Relaxed structures: In0.25Ga0.75Sb/Al0.5Ga0.5Sb on GaSb(001)

Each layer is strained to the substrate's lattice, and an alloy is one quasirandom cell.

A superlattice of the two layers (Al12Ga29In7Sb48), relaxed in r2SCAN:
96
Lattice="8.6394 0 0 0 8.6394 0 0 0 37.4368" pbc="T T T"
Ga 4.38 0.001 0.782
In 8.591 0.003 0.776
Ga 4.364 4.319 0.791
Ga 8.586 4.321 0.766
Sb 2.148 4.325 2.214
Sb 2.255 -0.001 2.296
Sb 6.48 4.311 2.398
Sb 6.398 0.012 2.482
In 2.166 2.186 3.976
Ga 6.458 2.182 4.002
In 2.166 6.458 3.982
Ga 6.459 6.461 3.958
Sb 4.394 2.173 5.635
Sb 8.552 2.16 5.613
Sb 4.418 6.468 5.602
Sb 8.528 6.48 5.581
Ga 4.363 4.336 7.129
Ga 8.586 4.335 7.125
Ga 4.366 8.624 7.132
Ga 8.587 8.624 7.129
Sb 2.167 4.397 8.579
Sb 2.157 8.551 8.599
Sb 6.476 0.002 8.726
Sb 6.462 4.321 8.703
In 2.177 2.166 10.239
Ga 6.456 2.177 10.232
Ga 2.182 6.46 10.219
Ga 6.462 6.466 10.228
Sb 8.629 6.403 11.715
Sb 8.53 2.245 11.811
Sb 4.339 6.481 11.798
Sb 4.424 2.154 11.888
Ga 4.371 4.341 13.368
Ga 8.574 4.351 13.366
Ga 4.391 8.615 13.385
In 8.582 8.616 13.393
Sb 2.153 4.324 14.788
Sb 2.26 0.002 14.893
Sb 6.469 4.347 15.001
Sb 6.393 8.619 15.107
In 2.175 2.196 16.566
Ga 6.451 2.191 16.572
In 2.176 6.449 16.566
Ga 6.451 6.452 16.614
Sb 4.405 2.188 18.226
Sb 8.544 2.171 18.177
Sb 4.393 6.455 18.24
Sb 8.557 6.471 18.189
Ga 4.363 0.003 19.723
Al 8.608 0.002 19.716
Ga 8.601 4.32 19.716
Ga 4.358 4.319 19.772
Sb 2.172 0.005 21.22
Sb 2.147 4.316 21.227
Sb 6.493 4.322 21.311
Sb 6.478 8.636 21.303
Al 2.163 2.161 22.784
Al 6.481 2.159 22.842
Al 2.162 6.48 22.774
Ga 6.478 6.478 22.825
Sb 0.004 6.484 24.337
Sb 4.317 6.472 24.343
Sb 0.017 2.157 24.356
Sb 4.308 2.167 24.361
Al 0.004 4.327 25.888
Ga 4.321 4.325 25.891
Al 0.004 8.633 25.894
Al 4.321 8.633 25.896
Sb 6.484 -0.001 27.439
Sb 2.171 4.328 27.427
Sb 6.473 4.32 27.43
Sb 2.16 8.627 27.435
Al 2.161 2.159 28.964
Ga 6.478 2.162 28.969
Ga 2.165 6.475 28.964
Ga 6.48 6.477 28.966
Sb 4.326 2.149 30.499
Sb 8.635 2.166 30.503
Sb 0.006 6.472 30.491
Sb 4.319 6.488 30.488
Ga 0.005 4.325 32.03
Ga 4.318 4.323 31.993
Al 0.007 8.634 32.041
Ga 4.321 8.634 32.038
Sb 2.186 4.321 33.547
Sb 6.458 4.326 33.522
Sb 2.173 8.638 33.594
Sb 6.472 8.625 33.57
Al 2.19 2.18 35.123
Al 6.457 2.176 35.076
Al 2.187 6.46 35.126
Ga 6.453 6.454 35.075
Sb 8.619 2.249 36.585
Sb 8.605 6.395 36.586
Sb 4.351 2.165 36.686
Sb 4.359 6.474 36.684
